Relaxed structures from a DFT study of HF adsorbed on GaN(0001), with OH on three in four of the top Ga atoms and H2O on the rest

They can include metastable forms and reference structures, such as a clean host or a free molecule. Learned potentials proposed many of the starting structures, and made any amorphous part.

A slab (FGa48H25N48O12), relaxed in r2SCAN+rVV10 with the first 57 atoms held:
134
Lattice="11.0056 0 0 -5.5028 9.5311 0 0 0 29" pbc="T T F"
H 1.828 0.011 5
H -0.904 1.588 5.001
H 1.827 3.166 5.001
H 7.331 3.188 5
H 4.599 4.765 5.001
H 7.33 6.343 5
H 1.828 6.365 5.001
H -0.904 7.942 5.001
H 1.827 9.52 5.001
N 7.339 0.003 6.021
N 4.586 1.588 5.954
N 10.085 1.588 6.021
N 1.836 3.18 6.021
N 7.339 3.174 6.02
N -0.917 4.766 5.954
N 4.582 4.765 6.021
N -3.667 6.357 6.02
N 1.836 6.351 6.021
N -0.921 7.942 6.021
N 4.586 7.942 5.954
N -3.667 9.528 6.02
Ga 3.708 0.068 6.604
Ga 0.917 1.588 6.64
Ga 6.341 1.589 6.604
Ga 3.708 3.109 6.604
Ga -1.795 3.245 6.604
Ga 0.839 4.766 6.604
Ga 6.42 4.765 6.64
Ga -1.795 6.286 6.604
Ga 3.708 6.422 6.604
Ga 0.917 7.942 6.64
Ga 6.342 7.943 6.604
Ga 3.708 9.463 6.603
N 3.668 0 8.56
N 9.171 0 8.56
N 0.917 1.589 8.56
N 6.42 1.589 8.56
N -1.834 3.177 8.56
N 3.668 3.177 8.56
N 0.917 4.766 8.56
N 6.42 4.766 8.56
N -1.834 6.354 8.56
N 3.668 6.354 8.56
N -4.586 7.943 8.56
N 0.917 7.943 8.56
Ga 1.834 0 9.198
Ga 7.337 0 9.198
Ga -0.917 1.589 9.198
Ga 4.586 1.589 9.198
Ga 1.834 3.177 9.198
Ga 7.337 3.177 9.198
Ga -0.917 4.766 9.198
Ga 4.586 4.766 9.198
Ga -3.668 6.354 9.198
Ga 1.834 6.354 9.198
Ga -0.917 7.943 9.198
Ga 4.586 7.943 9.198
N -0.911 1.601 11.131
N 1.833 3.174 11.142
N 7.334 3.164 11.141
N -0.916 4.769 11.139
N 4.584 4.771 11.137
N 7.335 6.342 11.129
N 1.826 6.359 11.145
N 4.587 7.953 11.133
N -3.662 9.527 11.137
N 4.587 1.59 11.156
N -0.912 7.945 11.153
N 1.825 9.527 11.15
Ga 3.669 0.001 11.806
Ga 9.172 0.019 11.768
Ga 0.919 1.577 11.784
Ga 6.418 1.583 11.823
Ga -1.835 3.186 11.791
Ga 3.668 3.181 11.781
Ga 0.913 4.764 11.79
Ga 6.423 4.753 11.779
Ga -1.841 6.351 11.787
Ga 3.665 6.368 11.765
Ga -4.578 7.934 11.77
Ga 0.918 7.942 11.823
N 9.189 0.035 13.694
N 0.931 1.569 13.717
N -1.838 3.193 13.725
N 3.665 3.203 13.737
N 6.414 4.737 13.707
N 0.916 4.756 13.739
N -1.857 6.346 13.723
N 3.674 6.388 13.707
N 6.428 7.922 13.702
N 3.667 0.001 13.763
N 6.415 1.571 13.792
N 0.92 7.933 13.791
Ga 1.825 3.164 14.31
Ga 4.595 4.791 14.29
Ga 4.601 7.978 14.27
Ga -0.904 1.617 14.371
Ga 4.572 1.603 14.401
Ga 7.348 3.17 14.405
Ga -0.927 4.767 14.387
Ga 1.851 6.335 14.397
Ga 7.317 6.334 14.375
Ga -0.94 7.924 14.356
Ga -3.677 9.51 14.392
Ga 1.876 9.525 14.412
O -0.623 1.852 16.165
O 4.285 1.878 16.197
O 1.941 2.881 16.224
O 7.558 3.332 16.22
O -0.794 5.092 16.196
O 4.616 5.094 16.196
O 2.215 6.1 16.185
O 6.981 6.246 16.192
O -1.137 7.799 16.21
O 4.636 8.235 16.185
O -3.96 9.379 16.209
O 2.367 9.479 16.179
H 2.834 2.391 16.401
H 3.743 5.553 16.422
H 5.432 5.664 16.384
H 3.792 8.763 16.401
H 5.479 8.751 16.396
H 1.166 2.338 16.507
H 7.417 5.443 16.525
H -1.081 6.852 16.474
H 9.54 1.936 16.63
H 1.479 5.68 16.649
H -3.374 8.707 16.587
H 6.811 2.969 16.711
H -1.145 4.361 16.717
H 4.642 1.192 16.793
H 1.63 9.384 16.81
H -0.515 8.599 16.958
F 0.001 9.388 17.493

A slab (FGa48H25N48O12), relaxed in r2SCAN+rVV10 with the first 57 atoms held:
134
Lattice="11.0056 0 0 -5.5028 9.5311 0 0 0 29" pbc="T T F"
H 1.828 0.011 5
H -0.904 1.588 5.001
H 1.827 3.166 5.001
H 7.331 3.188 5
H 4.599 4.765 5.001
H 7.33 6.343 5
H 1.828 6.365 5.001
H -0.904 7.942 5.001
H 1.827 9.52 5.001
N 7.339 0.003 6.021
N 4.586 1.588 5.954
N 10.085 1.588 6.021
N 1.836 3.18 6.021
N 7.339 3.174 6.02
N -0.917 4.766 5.954
N 4.582 4.765 6.021
N -3.667 6.357 6.02
N 1.836 6.351 6.021
N -0.921 7.942 6.021
N 4.586 7.942 5.954
N -3.667 9.528 6.02
Ga 3.708 0.068 6.604
Ga 0.917 1.588 6.64
Ga 6.341 1.589 6.604
Ga 3.708 3.109 6.604
Ga -1.795 3.245 6.604
Ga 0.839 4.766 6.604
Ga 6.42 4.765 6.64
Ga -1.795 6.286 6.604
Ga 3.708 6.422 6.604
Ga 0.917 7.942 6.64
Ga 6.342 7.943 6.604
Ga 3.708 9.463 6.603
N 3.668 0 8.56
N 9.171 0 8.56
N 0.917 1.589 8.56
N 6.42 1.589 8.56
N -1.834 3.177 8.56
N 3.668 3.177 8.56
N 0.917 4.766 8.56
N 6.42 4.766 8.56
N -1.834 6.354 8.56
N 3.668 6.354 8.56
N -4.586 7.943 8.56
N 0.917 7.943 8.56
Ga 1.834 0 9.198
Ga 7.337 0 9.198
Ga -0.917 1.589 9.198
Ga 4.586 1.589 9.198
Ga 1.834 3.177 9.198
Ga 7.337 3.177 9.198
Ga -0.917 4.766 9.198
Ga 4.586 4.766 9.198
Ga -3.668 6.354 9.198
Ga 1.834 6.354 9.198
Ga -0.917 7.943 9.198
Ga 4.586 7.943 9.198
N 7.331 0.002 11.146
N -0.914 1.6 11.128
N 4.592 1.589 11.148
N 1.834 3.171 11.139
N -0.914 4.771 11.136
N 4.59 4.772 11.149
N 7.338 6.336 11.145
N 1.829 6.354 11.142
N -0.909 7.949 11.135
N 4.585 7.95 11.14
N -3.67 9.523 11.131
N 7.326 3.172 11.152
Ga 3.667 0.001 11.786
Ga 9.17 0.02 11.774
Ga 0.916 1.576 11.777
Ga 6.418 1.583 11.832
Ga -1.838 3.186 11.784
Ga 3.671 3.175 11.778
Ga 0.914 4.761 11.787
Ga 6.42 4.754 11.816
Ga -1.823 6.362 11.779
Ga 3.662 6.365 11.778
Ga 0.919 7.944 11.804
Ga 6.425 7.931 11.771
N 3.656 0.002 13.716
N 9.187 0.038 13.705
N 0.927 1.564 13.707
N -1.838 3.197 13.708
N 3.667 3.19 13.724
N 0.917 4.747 13.74
N -1.819 6.373 13.714
N 3.66 6.386 13.729
N 0.924 7.937 13.744
N 6.427 7.913 13.715
N 6.414 1.573 13.803
N 6.407 4.753 13.791
Ga 1.831 3.154 14.3
Ga 4.559 4.785 14.329
Ga -3.643 6.347 14.331
Ga 4.593 7.976 14.279
Ga -0.903 1.625 14.362
Ga 4.56 1.586 14.394
Ga 7.362 3.16 14.445
Ga -0.927 4.771 14.365
Ga 1.824 6.351 14.386
Ga -0.915 7.968 14.377
Ga -3.666 9.515 14.375
Ga 1.864 9.512 14.41
O 4.174 1.683 16.194
O -0.653 1.857 16.164
O 1.886 2.87 16.217
O 7.748 3.139 16.217
O 4.25 4.853 16.189
O -0.934 5.122 16.192
O 1.999 6.15 16.21
O -3.369 6.323 16.215
O 4.693 8.203 16.192
O -0.93 8.276 16.188
O 2.314 9.289 16.18
O -3.958 9.386 16.194
H -2.471 5.908 16.35
H 2.746 2.334 16.396
H 3.415 5.375 16.409
H 3.841 8.69 16.433
H 5.528 8.745 16.393
H 1.082 2.348 16.471
H 4.286 0.808 16.596
H 9.497 2.062 16.576
H 1.234 5.674 16.564
H -3.296 8.797 16.585
H -1.13 4.303 16.667
H -0.736 7.484 16.702
H 1.613 8.879 16.699
H 7.074 3.484 16.82
H 5.046 4.958 16.873
H 6.946 5.758 16.862
F 6.181 5.044 17.563

A slab (FGa48H25N48O12), relaxed in r2SCAN+rVV10 with the first 57 atoms held:
134
Lattice="11.0056 0 0 -5.5028 9.5311 0 0 0 29" pbc="T T F"
H 1.828 0.011 5
H -0.904 1.588 5.001
H 1.827 3.166 5.001
H 7.331 3.188 5
H 4.599 4.765 5.001
H 7.33 6.343 5
H 1.828 6.365 5.001
H -0.904 7.942 5.001
H 1.827 9.52 5.001
N 7.339 0.003 6.021
N 4.586 1.588 5.954
N 10.085 1.588 6.021
N 1.836 3.18 6.021
N 7.339 3.174 6.02
N -0.917 4.766 5.954
N 4.582 4.765 6.021
N -3.667 6.357 6.02
N 1.836 6.351 6.021
N -0.921 7.942 6.021
N 4.586 7.942 5.954
N -3.667 9.528 6.02
Ga 3.708 0.068 6.604
Ga 0.917 1.588 6.64
Ga 6.341 1.589 6.604
Ga 3.708 3.109 6.604
Ga -1.795 3.245 6.604
Ga 0.839 4.766 6.604
Ga 6.42 4.765 6.64
Ga -1.795 6.286 6.604
Ga 3.708 6.422 6.604
Ga 0.917 7.942 6.64
Ga 6.342 7.943 6.604
Ga 3.708 9.463 6.603
N 3.668 0 8.56
N 9.171 0 8.56
N 0.917 1.589 8.56
N 6.42 1.589 8.56
N -1.834 3.177 8.56
N 3.668 3.177 8.56
N 0.917 4.766 8.56
N 6.42 4.766 8.56
N -1.834 6.354 8.56
N 3.668 6.354 8.56
N -4.586 7.943 8.56
N 0.917 7.943 8.56
Ga 1.834 0 9.198
Ga 7.337 0 9.198
Ga -0.917 1.589 9.198
Ga 4.586 1.589 9.198
Ga 1.834 3.177 9.198
Ga 7.337 3.177 9.198
Ga -0.917 4.766 9.198
Ga 4.586 4.766 9.198
Ga -3.668 6.354 9.198
Ga 1.834 6.354 9.198
Ga -0.917 7.943 9.198
Ga 4.586 7.943 9.198
N 1.828 0.004 11.142
N -0.911 1.603 11.142
N 4.587 1.585 11.144
N 7.338 3.167 11.14
N -0.913 4.776 11.144
N 4.591 4.771 11.138
N 7.338 6.346 11.134
N 1.827 6.351 11.141
N -0.917 7.947 11.142
N 4.586 7.951 11.136
N 1.827 9.519 11.139
N 1.836 3.172 11.151
Ga 3.661 -0.001 11.796
Ga 9.166 0.015 11.764
Ga 0.916 1.586 11.805
Ga 6.42 1.575 11.798
Ga -1.832 3.197 11.791
Ga 3.679 3.177 11.775
Ga 0.916 4.763 11.805
Ga 6.429 4.756 11.783
Ga -1.836 6.362 11.797
Ga 3.663 6.364 11.765
Ga -4.581 7.935 11.776
Ga 0.911 7.933 11.81
N 3.644 0.006 13.734
N 9.175 0.031 13.699
N 6.421 1.553 13.745
N -1.832 3.212 13.732
N 3.7 3.191 13.725
N 6.43 4.739 13.722
N -1.85 6.372 13.732
N 3.673 6.378 13.707
N 6.42 7.925 13.712
N 0.915 1.592 13.771
N 0.925 4.75 13.76
N 0.911 7.915 13.753
Ga -0.931 1.619 14.328
Ga 1.87 3.178 14.338
Ga 4.603 4.789 14.286
Ga 4.59 7.97 14.27
Ga 4.587 1.574 14.371
Ga 7.339 3.151 14.376
Ga -0.925 4.805 14.413
Ga 1.845 6.341 14.405
Ga 7.335 6.343 14.379
Ga -0.935 7.951 14.399
Ga -3.679 9.513 14.402
Ga 1.844 9.498 14.389
O 4.435 1.67 16.206
O 9.814 1.691 16.215
O 7.527 2.984 16.199
O 2.238 3.117 16.194
O 4.692 5.076 16.195
O -0.945 5.201 16.194
O 2.253 6.205 16.195
O 7.024 6.265 16.2
O -0.99 8.184 16.213
O 4.604 8.214 16.189
O 2.176 9.31 16.188
O -4.061 9.458 16.205
H 8.899 2.093 16.372
H 3.01 2.508 16.406
H 5.546 5.596 16.393
H 3.752 8.703 16.418
H 5.433 8.754 16.401
H 3.858 5.564 16.454
H 4.442 0.774 16.579
H 6.755 2.567 16.604
H -3.302 5.718 16.621
H -0.97 7.311 16.634
H 1.496 8.772 16.612
H 1.54 5.807 16.707
H -3.447 8.866 16.66
H -0.523 2.257 16.81
H -0.609 4.5 16.781
H 1.419 3.054 16.858
F 0.249 3.113 17.49

A slab (Ga48H24N48O12), relaxed in r2SCAN+rVV10 with the first 57 atoms held:
132
Lattice="11.0056 0 0 -5.5028 9.5311 0 0 0 29" pbc="T T F"
H 1.828 0.011 5
H -0.904 1.588 5.001
H 1.827 3.166 5.001
H 7.331 3.188 5
H 4.599 4.765 5.001
H 7.33 6.343 5
H 1.828 6.365 5.001
H -0.904 7.942 5.001
H 1.827 9.52 5.001
N 7.339 0.003 6.021
N 4.586 1.588 5.954
N 10.085 1.588 6.021
N 1.836 3.18 6.021
N 7.339 3.174 6.02
N -0.917 4.766 5.954
N 4.582 4.765 6.021
N -3.667 6.357 6.02
N 1.836 6.351 6.021
N -0.921 7.942 6.021
N 4.586 7.942 5.954
N -3.667 9.528 6.02
Ga 3.708 0.068 6.604
Ga 0.917 1.588 6.64
Ga 6.341 1.589 6.604
Ga 3.708 3.109 6.604
Ga -1.795 3.245 6.604
Ga 0.839 4.766 6.604
Ga 6.42 4.765 6.64
Ga -1.795 6.286 6.604
Ga 3.708 6.422 6.604
Ga 0.917 7.942 6.64
Ga 6.342 7.943 6.604
Ga 3.708 9.463 6.603
N 3.668 0 8.56
N 9.171 0 8.56
N 0.917 1.589 8.56
N 6.42 1.589 8.56
N -1.834 3.177 8.56
N 3.668 3.177 8.56
N 0.917 4.766 8.56
N 6.42 4.766 8.56
N -1.834 6.354 8.56
N 3.668 6.354 8.56
N -4.586 7.943 8.56
N 0.917 7.943 8.56
Ga 1.834 0 9.198
Ga 7.337 0 9.198
Ga -0.917 1.589 9.198
Ga 4.586 1.589 9.198
Ga 1.834 3.177 9.198
Ga 7.337 3.177 9.198
Ga -0.917 4.766 9.198
Ga 4.586 4.766 9.198
Ga -3.668 6.354 9.198
Ga 1.834 6.354 9.198
Ga -0.917 7.943 9.198
Ga 4.586 7.943 9.198
N -0.913 1.602 11.133
N 1.836 3.172 11.144
N 7.336 3.163 11.143
N -0.916 4.774 11.142
N 4.587 4.769 11.142
N 7.34 6.341 11.134
N 1.829 6.356 11.142
N -0.912 7.942 11.145
N 4.585 7.955 11.136
N -3.667 9.526 11.132
N 1.825 9.527 11.149
N 4.589 1.591 11.153
Ga 9.168 0.021 11.771
Ga 0.918 1.576 11.78
Ga 6.418 1.581 11.823
Ga -1.832 3.191 11.792
Ga 3.672 3.178 11.785
Ga 0.914 4.763 11.788
Ga 6.428 4.753 11.782
Ga -1.836 6.358 11.802
Ga 3.665 6.368 11.765
Ga -4.579 7.931 11.768
Ga 0.914 7.938 11.817
Ga -1.836 9.528 11.791
N 9.18 0.04 13.706
N 0.928 1.568 13.714
N -1.832 3.203 13.726
N 6.422 4.735 13.715
N 0.922 4.752 13.736
N -1.849 6.36 13.746
N 3.677 6.387 13.709
N 6.425 7.918 13.702
N -1.845 9.53 13.725
N 6.412 1.567 13.793
N 3.672 3.198 13.752
N 0.917 7.921 13.768
Ga 1.826 3.161 14.305
Ga 4.6 4.793 14.283
Ga 4.598 7.981 14.265
Ga -0.904 1.625 14.365
Ga 4.563 1.578 14.39
Ga 7.354 3.163 14.401
Ga -0.92 4.78 14.403
Ga 1.849 6.335 14.39
Ga 7.324 6.336 14.381
Ga -0.935 7.947 14.399
Ga -3.671 9.508 14.373
Ga 1.857 9.505 14.403
O 4.236 1.659 16.21
O -0.657 1.828 16.173
O 1.918 2.852 16.226
O 7.593 3.257 16.219
O -0.748 5.1 16.202
O 4.621 5.07 16.199
O 2.197 6.106 16.186
O 6.98 6.24 16.2
O -1.014 8.171 16.216
O 4.661 8.233 16.187
O -3.964 9.384 16.195
O 2.248 9.366 16.201
H 2.765 2.304 16.396
H 3.756 5.536 16.428
H 5.445 5.631 16.39
H 3.829 8.746 16.421
H 5.511 8.751 16.387
H 1.111 2.34 16.487
H 4.287 0.765 16.585
H 9.505 2.056 16.589
H 7.468 5.478 16.552
H 1.447 5.669 16.615
H -0.98 7.305 16.649
H -3.333 8.754 16.573
H 6.879 2.834 16.71
H -1.051 4.353 16.728
H 1.572 8.871 16.68
